Relaxed structures from a DFT study of interstitial H near the interface of nitrided SiO2 on the polar faces of 4H-SiC

They can include metastable forms and reference structures, such as a clean host or a free molecule. Learned potentials proposed many of the starting structures, and made any amorphous part.

A periodic cell (C83H4N13O62Si122, net moment 1 μB), relaxed in r2SCAN:
284
Lattice="11.0972 0 0 -0.4268 11.089 0 -0.4669 -0.38 26.8402" pbc="T T T"
Si 2.039 8.473 0.342
C 7.998 0.666 0.555
C 0.152 7.909 0.59
C 2.048 2.007 0.715
C 10.147 2.904 0.815
C 6.338 6.501 0.791
N 5.019 1.33 0.944
C 1.237 5.024 0.864
N 8.393 8.751 0.918
N 5.428 9.52 0.908
N 2.457 10.16 0.862
N 10.561 10.93 0.907
N 7.109 3.574 0.991
N 4.207 4.25 1.001
N 9.262 5.782 1.031
C 3.289 7.319 1.089
Si 9.747 1.1 1.32
Si 10.067 9.252 1.321
Si 7.126 9.97 1.282
Si 1.598 0.252 1.355
Si 6.695 1.865 1.37
Si 3.776 2.547 1.38
Si 0.787 3.293 1.432
Si 8.064 7.041 1.429
Si 5.051 7.832 1.394
Si 4.149 10.694 1.368
Si 8.794 4.102 1.453
Si 5.859 4.746 1.454
Si 2.96 5.482 1.453
Si -0.131 6.226 1.455
H 2.96 7.609 2.107
C 1.615 0.335 3.249
C 9.711 1.101 3.226
C 10.159 9.208 3.231
C 7.161 9.999 3.215
C 6.735 1.825 3.26
C 3.738 2.552 3.279
C 0.776 3.3 3.302
C 8.856 4.054 3.319
C 5.883 4.8 3.324
C 2.91 5.508 3.335
C -0.082 6.261 3.318
C 8.017 7.025 3.307
C 5.068 7.754 3.297
C 4.16 10.696 3.263
C 2.05 8.464 3.548
Si 6.302 0.111 3.894
Si 3.315 0.833 3.911
Si 0.331 1.571 3.889
Si 8.434 2.321 3.907
Si 5.452 3.059 3.917
Si 2.483 3.787 3.941
Si 10.575 4.531 3.93
Si 7.586 5.298 3.945
Si 4.615 6.032 3.947
Si 9.728 7.505 3.925
Si 6.754 8.268 3.917
Si 3.783 8.988 3.948
Si 0.744 9.718 3.907
Si 8.868 10.459 3.867
Si 1.616 6.717 3.97
C 6.3 0.112 5.8
C 3.316 0.843 5.808
C 0.328 1.58 5.787
C 8.438 2.323 5.801
C 5.457 3.067 5.808
C 2.473 3.8 5.824
C 10.575 4.543 5.814
C 7.583 5.299 5.826
C 4.606 6.036 5.832
C 9.721 7.509 5.814
C 6.738 8.258 5.817
C 3.757 8.985 5.845
C 0.747 9.718 5.814
C 8.863 10.455 5.775
C 1.611 6.747 5.856
Si 1.606 0.349 6.423
Si 9.717 1.085 6.409
Si 6.732 1.835 6.433
Si 3.753 2.571 6.433
Si 0.76 3.308 6.424
Si 8.859 4.058 6.423
Si 5.879 4.796 6.446
Si -0.106 6.272 6.442
Si 8.013 7.023 6.447
Si 2.035 8.487 6.449
Si 10.14 9.233 6.436
Si 7.157 9.977 6.433
Si 2.905 5.527 6.451
Si 5.034 7.756 6.458
Si 4.172 10.712 6.45
C 1.607 0.349 8.303
C 9.714 1.086 8.29
C 6.729 1.843 8.325
C 3.756 2.583 8.312
C 0.757 3.316 8.307
C 8.852 4.069 8.297
C 5.872 4.8 8.334
C 2.902 5.539 8.325
C -0.114 6.287 8.315
C 8.006 7.023 8.338
C 5.019 7.757 8.344
C 2.027 8.492 8.347
C 10.14 9.24 8.329
C 7.15 9.979 8.325
C 4.163 10.713 8.342
Si 2.056 2.063 8.91
Si 10.116 2.819 8.886
Si 1.184 5.075 8.913
Si -0.095 -0.123 8.954
Si 8.009 0.613 8.954
Si 5.02 1.351 8.964
Si 7.155 3.574 8.954
Si 4.168 4.306 8.972
Si 9.289 5.784 8.957
Si 6.296 6.527 8.969
Si 3.309 7.261 8.982
Si 0.313 8.003 8.975
Si 8.433 8.754 8.962
Si 5.443 9.479 8.972
Si 2.451 10.218 8.978
C 10.104 2.824 10.736
C 2.061 2.058 10.771
C 7.157 3.585 10.848
C 1.181 5.093 10.773
C -0.091 -0.108 10.859
C 8.007 0.622 10.851
C 5.01 1.356 10.858
C 4.164 4.316 10.878
C 9.289 5.788 10.857
C 6.292 6.533 10.861
C 3.296 7.26 10.887
C 0.296 8.006 10.883
C 8.431 8.768 10.855
C 5.431 9.475 10.87
C 2.44 10.219 10.889
Si 0.748 3.322 11.177
Si 1.606 0.385 11.525
Si 9.727 1.133 11.458
Si 6.718 1.862 11.461
Si 3.721 2.589 11.485
Si 8.883 4.053 11.459
Si 5.883 4.81 11.495
Si 2.858 5.529 11.51
Si -0.104 6.264 11.511
Si 8.005 7.037 11.457
Si 5.002 7.744 11.514
Si 2 8.486 11.512
Si 10.134 9.272 11.496
Si 7.136 9.989 11.478
Si 4.155 10.717 11.487
C 0.747 3.322 12.902
C 6.698 1.879 13.327
C 8.009 7.052 13.319
C 9.74 1.166 13.356
C 3.701 2.606 13.393
C 8.915 4.047 13.377
C 5.915 4.828 13.405
C 2.833 5.5 13.444
C 4.979 7.723 13.434
C 1.978 8.483 13.398
C 10.123 9.31 13.403
C 7.122 10.004 13.365
C 4.147 10.708 13.378
C 1.605 0.413 13.517
C -0.115 6.248 13.465
Si 0.371 1.834 13.927
Si 8.42 2.357 13.941
Si 2.226 3.732 13.914
Si -0.362 4.379 13.927
Si 7.671 5.326 13.94
Si 6.265 0.157 13.965
Si 3.346 0.885 14.034
Si 5.436 3.126 14.001
Si 9.688 7.579 13.968
Si 6.711 8.258 13.993
Si 3.692 8.981 13.958
Si 8.814 10.552 13.967
Si 4.56 5.965 14.055
Si 1.579 6.733 14.107
Si 0.725 9.744 14.093
C 0.748 3.299 15.223
H 6.721 8.249 15.474
O 8.4 2.199 15.58
O 7.948 5.45 15.556
O 3.486 8.947 15.583
O 8.559 10.746 15.603
N 6.306 0.415 15.705
O 3.649 0.976 15.661
O 4.542 5.698 15.691
N 9.507 7.781 15.673
N 5.389 3.116 15.76
N 0.728 9.442 15.843
N 1.634 6.81 15.889
Si 7.925 0.765 16.206
Si 5.072 1.48 16.312
H 0.734 3.275 16.313
Si 2.127 8.456 16.327
Si 8.977 6.334 16.439
Si 5.008 4.517 16.72
O 10.346 5.458 16.715
Si 10.457 8.787 16.71
Si 0.597 6.273 17.189
O 6.104 5.221 17.689
O 8.205 6.823 17.741
O 0.021 7.704 17.739
O 7.882 0.907 17.778
O 3.903 3.965 17.807
O 9.686 9.672 17.829
O 4.934 1.557 17.93
O 2.573 8.476 17.859
Si 6.854 6.392 18.5
O 1.127 5.67 18.618
O 0.323 0.618 18.671
Si 3.999 2.636 18.739
O 5.959 7.73 18.704
O 2.522 2.016 18.9
Si 9.995 10.517 19.164
Si 7.615 0.467 19.297
Si 2.464 8.885 19.405
O 6.051 10.389 19.394
Si 1.71 0.781 19.497
O 2.09 10.461 19.455
O 9.038 -0.091 19.776
Si 5.545 8.876 19.777
O 7.406 5.784 19.876
Si 0.637 6.405 20.019
O 3.953 8.805 20.024
O 7.408 1.843 20.119
O 10.088 6.314 20.121
O 1.423 7.849 20.119
O 4.6 2.899 20.205
O -0.405 9.881 20.521
Si 8.758 5.585 20.735
O 8.962 3.968 20.902
O 1.287 1.022 21.056
O 6.236 8.461 21.176
Si 7.91 2.804 21.336
O 1.098 5.595 21.35
Si 0.583 -0.28 21.749
Si 5.148 2.778 21.717
O 6.559 3.574 21.845
O 5.603 1.27 22.127
O 8.384 6.25 22.148
O 7.676 10.422 22.108
O 8.581 1.891 22.504
Si 6.63 9.269 22.507
O 1.292 10.095 22.648
O 3.985 3.256 22.723
O 10.522 0.159 22.762
Si 1.231 5.851 22.935
Si 8.954 0.385 22.98
O 2.248 7.099 23.153
O 5.345 9.98 23.169
Si 5.322 0.408 23.464
Si 7.544 6.637 23.452
O 7.285 8.228 23.531
O 3.73 0.592 23.607
O 1.882 4.545 23.606
O 6.106 5.898 23.627
O -0.166 6.138 23.702
Si 2.163 10.595 23.917
Si 3.172 3.699 24.045
O 3.062 9.362 24.373
O 8.572 0.021 24.53
Si 2.788 7.802 24.494
O 8.454 6.248 24.697
O 6.108 0.924 24.806
O 4.213 4.562 24.923
Si 5.139 5.875 24.918
O 2.564 2.57 25.025
Si 9.988 5.963 25.019
O 4.172 7.161 24.981
O 1.641 0.119 25.07
O -0.081 2.037 25.231
O 8.262 2.352 25.377
O 10.032 4.39 25.433
Si 7.58 0.858 25.52
O 1.628 7.749 25.601
Si 1.43 1.614 25.677
Si 9.741 2.853 25.835
O 10.347 7.111 26.105
O 6.09 5.956 26.216
H 0.812 4.65 26.611

A periodic cell (C83H4N13O62Si122, charge +1), relaxed in r2SCAN:
284
Lattice="11.0972 0 0 -0.4268 11.089 0 -0.4669 -0.38 26.8402" pbc="T T T"
Si 2.022 8.475 0.338
C 7.992 0.671 0.553
C 0.139 7.913 0.584
C 2.042 2.011 0.714
C 10.142 2.909 0.811
C 6.327 6.503 0.788
N 5.011 1.332 0.946
C 1.233 5.029 0.863
N 8.386 8.755 0.917
N 5.421 9.525 0.911
N 2.443 10.155 0.881
N 10.555 10.934 0.906
N 7.102 3.578 0.99
N 4.197 4.259 1.007
N 9.254 5.786 1.032
C 3.264 7.341 1.135
Si 1.586 0.261 1.349
Si 9.739 1.107 1.313
Si 10.059 9.257 1.309
Si 7.123 9.979 1.277
Si 6.692 1.868 1.364
Si 3.767 2.55 1.376
Si 0.781 3.295 1.427
Si 8.789 4.103 1.446
Si -0.14 6.228 1.443
Si 8.059 7.046 1.425
Si 5.043 7.843 1.397
Si 4.147 10.7 1.364
Si 5.853 4.748 1.452
Si 2.95 5.484 1.46
H 2.917 7.655 2.157
C 1.616 0.34 3.249
C 9.71 1.103 3.223
C 10.16 9.206 3.224
C 7.161 10 3.212
C 6.734 1.828 3.257
C 3.738 2.553 3.276
C 0.775 3.302 3.299
C 8.854 4.056 3.314
C 5.882 4.802 3.322
C 2.91 5.506 3.345
C -0.083 6.263 3.313
C 8.017 7.026 3.304
C 5.073 7.752 3.305
C 4.161 10.7 3.264
C 2.068 8.459 3.63
Si 6.309 0.117 3.895
Si 3.316 0.838 3.911
Si 0.325 1.576 3.889
Si 8.433 2.323 3.905
Si 5.453 3.06 3.917
Si 2.481 3.779 3.943
Si 10.571 4.527 3.928
Si 7.586 5.298 3.944
Si 9.726 7.505 3.923
Si 6.763 8.271 3.919
Si 0.731 9.736 3.896
Si 8.866 10.464 3.865
Si 4.62 6.027 3.951
Si 1.611 6.686 3.973
Si 3.82 8.998 3.954
C 6.302 0.113 5.798
C 3.319 0.847 5.806
C 0.329 1.58 5.784
C 8.439 2.323 5.798
C 5.459 3.067 5.806
C 2.473 3.8 5.823
C 10.575 4.543 5.81
C 7.585 5.298 5.823
C 4.609 6.034 5.833
C 9.719 7.508 5.81
C 6.739 8.259 5.815
C 0.759 9.71 5.817
C 8.865 10.454 5.77
C 1.613 6.755 5.865
C 3.753 8.984 5.855
Si 1.611 0.36 6.42
Si 9.717 1.085 6.411
Si 6.735 1.836 6.435
Si 3.757 2.575 6.436
Si 0.76 3.308 6.427
Si 8.859 4.056 6.424
Si 5.884 4.792 6.448
Si -0.116 6.269 6.442
Si 8.011 7.02 6.449
Si 10.133 9.229 6.434
Si 7.159 9.978 6.436
Si 2.914 5.52 6.452
Si 5.043 7.749 6.461
Si 2.038 8.487 6.468
Si 4.176 10.724 6.452
C 1.607 0.345 8.299
C 9.714 1.085 8.288
C 6.73 1.843 8.322
C 3.757 2.583 8.31
C 0.757 3.316 8.303
C 8.852 4.068 8.294
C 5.873 4.8 8.331
C 2.9 5.541 8.323
C -0.11 6.287 8.312
C 8.008 7.023 8.335
C 5.018 7.758 8.342
C 10.144 9.24 8.324
C 7.151 9.979 8.323
C 4.164 10.711 8.339
C 2.029 8.492 8.353
Si 2.057 2.065 8.909
Si 10.116 2.818 8.888
Si 1.184 5.073 8.915
Si -0.095 -0.122 8.956
Si 8.011 0.613 8.957
Si 5.023 1.353 8.966
Si 7.157 3.573 8.957
Si 4.171 4.305 8.974
Si 9.288 5.782 8.959
Si 6.299 6.524 8.971
Si 3.312 7.26 8.988
Si 0.313 8.002 8.979
Si 8.433 8.754 8.963
Si 5.446 9.48 8.975
Si 2.453 10.219 8.983
C 10.104 2.823 10.734
C 8.008 0.622 10.849
C 2.061 2.056 10.768
C 7.158 3.585 10.846
C 1.181 5.093 10.771
C -0.09 -0.108 10.856
C 5.011 1.355 10.855
C 4.164 4.316 10.875
C 9.29 5.788 10.854
C 6.293 6.533 10.858
C 3.297 7.258 10.886
C 0.296 8.005 10.881
C 8.433 8.768 10.851
C 5.432 9.475 10.868
C 2.441 10.219 10.887
Si 0.748 3.322 11.177
Si 1.606 0.384 11.529
Si 9.728 1.133 11.46
Si 6.72 1.862 11.463
Si 3.721 2.588 11.486
Si 8.884 4.052 11.461
Si 5.884 4.81 11.498
Si 2.859 5.528 11.513
Si -0.103 6.263 11.514
Si 8.007 7.037 11.458
Si 5.004 7.744 11.518
Si 2.001 8.486 11.514
Si 10.135 9.272 11.499
Si 7.138 9.99 11.48
Si 4.157 10.716 11.49
C 0.749 3.321 12.9
C 6.699 1.879 13.325
C 8.011 7.052 13.316
C 9.741 1.166 13.354
C 3.702 2.605 13.389
C 8.916 4.046 13.374
C 5.916 4.828 13.402
C 2.834 5.499 13.442
C 4.981 7.722 13.432
C 1.979 8.483 13.394
C 10.124 9.31 13.401
C 7.123 10.004 13.363
C 4.149 10.707 13.376
C 1.606 0.412 13.514
C -0.113 6.247 13.462
Si 0.372 1.833 13.927
Si 8.421 2.356 13.943
Si 2.228 3.732 13.914
Si -0.361 4.379 13.928
Si 7.672 5.326 13.94
Si 6.266 0.157 13.968
Si 3.347 0.884 14.035
Si 5.437 3.125 14.004
Si 9.689 7.579 13.97
Si 6.713 8.258 13.994
Si 3.694 8.98 13.959
Si 8.815 10.551 13.97
Si 4.561 5.964 14.057
Si 1.58 6.733 14.109
Si 0.726 9.742 14.094
C 0.749 3.297 15.22
H 6.722 8.248 15.475
O 8.402 2.198 15.58
O 7.95 5.451 15.553
O 3.486 8.947 15.58
O 8.559 10.746 15.602
N 6.307 0.416 15.705
O 3.651 0.975 15.658
O 4.541 5.696 15.689
N 9.506 7.781 15.672
N 5.388 3.116 15.758
N 0.729 9.44 15.84
N 1.637 6.809 15.886
Si 7.926 0.765 16.21
Si 5.072 1.48 16.315
H 0.735 3.273 16.309
Si 2.129 8.455 16.328
Si 8.979 6.333 16.44
Si 5.008 4.517 16.723
O 10.35 5.456 16.704
Si 10.458 8.786 16.71
Si 0.6 6.27 17.187
O 6.106 5.221 17.686
O 8.209 6.819 17.742
O 0.023 7.701 17.735
O 7.885 0.906 17.781
O 3.902 3.964 17.807
O 9.69 9.673 17.828
O 4.932 1.558 17.931
O 2.575 8.474 17.858
Si 6.855 6.39 18.502
O 1.129 5.667 18.614
O 0.321 0.619 18.682
Si 3.998 2.636 18.742
O 5.962 7.729 18.703
O 2.522 2.015 18.908
Si 9.996 10.514 19.168
Si 7.615 0.462 19.301
Si 2.465 8.883 19.405
O 6.049 10.388 19.394
Si 1.711 0.778 19.503
O 2.089 10.458 19.453
O 9.035 -0.102 19.78
Si 5.544 8.874 19.775
O 7.408 5.78 19.876
Si 0.641 6.402 20.016
O 3.953 8.801 20.024
O 7.411 1.837 20.125
O 10.094 6.309 20.121
O 1.425 7.846 20.117
O 4.602 2.903 20.207
O -0.405 9.873 20.524
Si 8.762 5.582 20.733
O 8.967 3.966 20.905
O 1.294 1.01 21.066
O 6.234 8.459 21.177
Si 7.915 2.802 21.338
O 1.106 5.595 21.35
Si 5.152 2.776 21.717
Si 0.584 -0.291 21.751
O 6.564 3.568 21.852
O 5.595 1.264 22.126
O 8.389 6.249 22.147
O 7.664 10.427 22.117
O 8.587 1.891 22.51
Si 6.621 9.267 22.508
O 3.994 3.256 22.733
O 1.288 10.081 22.659
O 10.522 0.146 22.767
Si 1.24 5.849 22.931
Si 8.956 0.383 22.978
O 2.264 7.092 23.159
O 5.333 9.971 23.175
Si 7.545 6.638 23.444
Si 5.315 0.403 23.46
O 7.278 8.227 23.533
O 3.724 0.586 23.614
O 1.882 4.543 23.611
O 6.109 5.894 23.628
O -0.157 6.144 23.701
Si 2.156 10.591 23.922
Si 3.175 3.7 24.046
O 3.046 9.361 24.409
O 8.579 0.028 24.536
Si 2.799 7.795 24.498
O 8.454 6.252 24.695
O 6.102 0.922 24.805
O 4.208 4.569 24.934
Si 5.142 5.874 24.915
O 2.568 2.574 25.035
Si 9.988 5.968 25.006
O 4.185 7.167 25.002
O 1.637 0.118 25.081
O -0.084 2.043 25.23
O 8.254 2.361 25.38
O 10.033 4.399 25.44
Si 7.576 0.864 25.508
O 1.645 7.708 25.616
Si 1.428 1.618 25.668
Si 9.737 2.86 25.826
O 10.342 7.118 26.101
O 6.092 5.959 26.222
H 0.814 4.655 26.61

A periodic cell (C83H4N13O62Si122, charge +1), relaxed in HSE06:
284
Lattice="11.0972 0 0 -0.4268 11.089 0 -0.4669 -0.38 26.8402" pbc="T T T"
Si 5.05 7.884 0.334
C 7.989 0.7 0.554
C 6.374 6.48 0.624
C 3.232 7.274 0.583
C 2.029 2.056 0.723
C 0.186 7.946 0.693
C 10.131 2.943 0.809
N 5.407 9.544 0.752
N 5.004 1.362 0.939
C 1.215 5.06 0.886
N 8.375 8.784 0.889
N 2.446 10.243 0.941
N 10.543 10.968 0.913
N 7.087 3.606 0.997
N 4.191 4.277 0.976
N 9.241 5.819 1.02
Si 9.731 1.135 1.325
Si 1.987 8.551 1.339
Si 10.047 9.291 1.323
Si 7.114 9.998 1.258
Si 1.571 0.323 1.375
Si 6.68 1.896 1.372
Si 3.757 2.577 1.38
Si 0.764 3.331 1.444
Si 5.83 4.773 1.447
Si 2.952 5.507 1.437
Si 8.048 7.08 1.403
Si 4.124 10.745 1.363
Si 8.773 4.131 1.453
Si -0.167 6.246 1.485
H 4.954 7.681 2.332
C 9.68 1.13 3.221
C 1.993 8.488 3.229
C 10.116 9.235 3.222
C 7.109 10.017 3.179
C 4.148 10.71 3.243
C 1.578 0.371 3.256
C 6.707 1.848 3.254
C 3.713 2.585 3.266
C 0.743 3.327 3.304
C 8.827 4.084 3.312
C 5.848 4.833 3.308
C 2.888 5.564 3.301
C -0.124 6.283 3.329
C 7.963 7.053 3.274
C 4.985 7.756 3.418
Si 6.272 0.133 3.89
Si 3.288 0.86 3.895
Si 0.297 1.598 3.897
Si 8.404 2.348 3.904
Si 5.427 3.083 3.908
Si 2.45 3.822 3.923
Si 10.544 4.555 3.936
Si 7.552 5.324 3.935
Si 1.588 6.78 3.922
Si 9.682 7.531 3.913
Si 6.712 8.296 3.91
Si 3.688 9.01 3.918
Si 0.716 9.732 3.883
Si 8.829 10.484 3.852
Si 4.572 6.026 3.984
C 6.271 0.128 5.786
C 3.291 0.865 5.785
C 0.297 1.599 5.782
C 8.409 2.345 5.789
C 5.431 3.088 5.792
C 2.444 3.828 5.801
C 10.545 4.562 5.808
C 7.551 5.32 5.811
C 4.573 6.041 5.842
C 1.587 6.784 5.806
C 9.681 7.529 5.794
C 6.7 8.279 5.8
C 3.699 9.004 5.805
C 0.722 9.727 5.774
C 8.827 10.474 5.753
Si 1.579 0.362 6.401
Si 9.686 1.103 6.399
Si 6.704 1.852 6.423
Si 3.726 2.594 6.415
Si 0.732 3.327 6.415
Si 8.829 4.078 6.414
Si 5.852 4.81 6.446
Si 2.866 5.551 6.439
Si -0.132 6.297 6.417
Si 7.978 7.042 6.437
Si 4.99 7.777 6.44
Si 1.998 8.507 6.441
Si 10.111 9.252 6.414
Si 7.126 9.995 6.424
Si 4.137 10.726 6.431
C 1.583 0.358 8.277
C 9.686 1.097 8.273
C 6.704 1.857 8.308
C 3.731 2.598 8.289
C 0.734 3.331 8.291
C 8.824 4.083 8.281
C 5.848 4.812 8.323
C 2.871 5.555 8.307
C -0.138 6.304 8.289
C 7.979 7.038 8.32
C 4.989 7.773 8.322
C 1.999 8.505 8.329
C 10.115 9.255 8.304
C 7.124 9.992 8.309
C 4.137 10.724 8.318
Si -0.119 -0.11 8.936
Si 7.984 0.626 8.94
Si 4.995 1.363 8.945
Si 2.033 2.073 8.888
Si 10.09 2.832 8.867
Si 7.13 3.585 8.944
Si 1.157 5.09 8.896
Si 9.266 5.798 8.939
Si 8.409 8.768 8.945
Si 4.141 4.32 8.956
Si 6.27 6.54 8.954
Si 3.283 7.273 8.966
Si 0.286 8.017 8.957
Si 5.417 9.491 8.956
Si 2.426 10.231 8.96
C 2.044 2.063 10.745
C 10.082 2.831 10.712
C -0.111 -0.1 10.837
C 7.986 0.631 10.832
C 4.99 1.364 10.835
C 7.137 3.593 10.833
C 1.161 5.104 10.752
C 9.27 5.796 10.835
C 6.273 6.541 10.843
C 8.412 8.777 10.834
C 5.411 9.48 10.85
C 4.144 4.324 10.859
C 3.276 7.266 10.866
C 0.275 8.014 10.861
C 2.42 10.226 10.866
Si 0.73 3.33 11.143
Si 9.707 1.14 11.437
Si 6.698 1.869 11.444
Si 8.865 4.059 11.439
Si 7.989 7.044 11.438
Si 1.587 0.392 11.504
Si 3.701 2.596 11.464
Si 5.863 4.817 11.482
Si 2.841 5.536 11.493
Si -0.124 6.272 11.492
Si 4.983 7.747 11.497
Si 1.981 8.492 11.488
Si 10.115 9.279 11.477
Si 7.117 9.997 11.457
Si 4.137 10.724 11.464
C 0.732 3.325 12.865
C 9.725 1.169 13.333
C 6.681 1.882 13.31
C 7.998 7.057 13.299
C 7.107 10.007 13.34
C 3.685 2.61 13.37
C 8.902 4.047 13.354
C 5.904 4.829 13.394
C 2.821 5.498 13.426
C -0.13 6.249 13.441
C 4.967 7.718 13.414
C 1.965 8.482 13.37
C 10.11 9.312 13.384
C 4.135 10.71 13.351
C 1.589 0.415 13.488
Si 6.253 0.159 13.945
Si 0.356 1.838 13.89
Si 8.405 2.356 13.922
Si 2.208 3.732 13.882
Si -0.375 4.378 13.893
Si 7.665 5.33 13.921
Si 3.683 8.98 13.925
Si 8.8 10.554 13.944
Si 3.332 0.887 14.003
Si 5.418 3.125 13.989
Si 9.678 7.582 13.952
Si 6.698 8.261 13.967
Si 4.548 5.958 14.053
Si 1.565 6.73 14.079
Si 0.717 9.742 14.064
C 0.731 3.297 15.179
H 6.713 8.257 15.447
O 7.965 5.455 15.533
O 3.489 8.938 15.547
O 3.637 0.968 15.626
O 8.387 2.193 15.56
O 8.546 10.742 15.578
N 6.298 0.413 15.688
O 4.539 5.669 15.692
N 9.514 7.778 15.665
N 5.368 3.103 15.751
N 0.741 9.429 15.809
N 1.633 6.798 15.859
Si 7.919 0.76 16.186
Si 5.052 1.464 16.286
H 0.714 3.269 16.266
Si 2.134 8.44 16.281
Si 8.996 6.324 16.423
Si 5.01 4.494 16.728
O 10.363 5.448 16.701
Si -0.61 8.777 16.689
Si 0.613 6.263 17.169
O 6.121 5.188 17.696
O 8.228 6.779 17.741
O 0.034 7.688 17.721
O 7.915 0.88 17.768
O 2.59 8.442 17.811
O 9.795 9.706 17.819
O 4.898 1.51 17.904
O 3.936 3.931 17.851
Si 6.878 6.356 18.502
O 1.161 5.666 18.602
O 5.971 7.684 18.701
O 0.287 0.669 18.847
Si 4.008 2.583 18.755
O 2.523 2.001 18.991
Si 10.023 10.478 19.209
Si 7.632 0.383 19.264
Si 2.477 8.867 19.343
O 6.032 10.348 19.318
O 2.08 10.431 19.382
Si 1.73 0.748 19.58
Si 5.541 8.849 19.734
O 9.006 -0.261 19.771
O 7.44 5.81 19.91
Si 0.688 6.399 20.004
O 3.953 8.781 19.985
O 10.151 6.223 20.127
O 1.44 7.852 20.082
O 7.428 1.717 20.153
O 4.648 2.771 20.224
O -0.375 9.817 20.558
Si 8.806 5.513 20.712
O 8.93 3.89 20.827
O 1.429 0.861 21.185
O 6.227 8.486 21.152
Si 7.941 2.707 21.332
O 1.207 5.696 21.386
Si 5.152 2.575 21.735
Si 0.21 10.673 21.823
O 6.564 3.355 21.924
O 7.575 10.518 22.146
O 5.439 1.036 22.177
O 8.539 6.094 22.193
O 8.706 1.881 22.502
Si 6.651 9.256 22.483
O 10.532 0.035 22.778
O 4.017 3.09 22.758
O 1.259 9.899 22.802
Si 8.989 0.368 23.002
Si 1.338 5.769 22.975
O 5.364 9.777 23.316
Si 7.736 6.67 23.434
O 2.533 6.819 23.429
O 7.486 8.247 23.393
O 1.83 4.335 23.492
Si 5.306 0.211 23.559
O 6.253 5.973 23.593
O 0.007 6.192 23.788
O 3.749 0.162 23.908
Si 3.172 3.624 24
Si 2.028 10.346 24.154
O 8.632 0.039 24.565
O 4.162 4.706 24.732
O 8.623 6.465 24.743
O 6.15 0.87 24.794
Si 2.849 7.459 24.848
Si 5.329 5.774 24.867
O 2.542 9.006 24.914
O 1.521 0.124 25.133
O 2.646 2.528 25.059
Si 10.13 6.058 25.09
O -0.048 2.157 25.223
O 4.506 7.247 25.343
O 8.277 2.382 25.364
Si 7.614 0.877 25.521
O 10.018 4.475 25.456
Si 1.425 1.646 25.69
Si 9.745 2.92 25.832
O 6.277 5.627 26.148
O 2.222 6.636 26.086
O -0.402 7.186 26.139
H 0.783 4.68 26.638
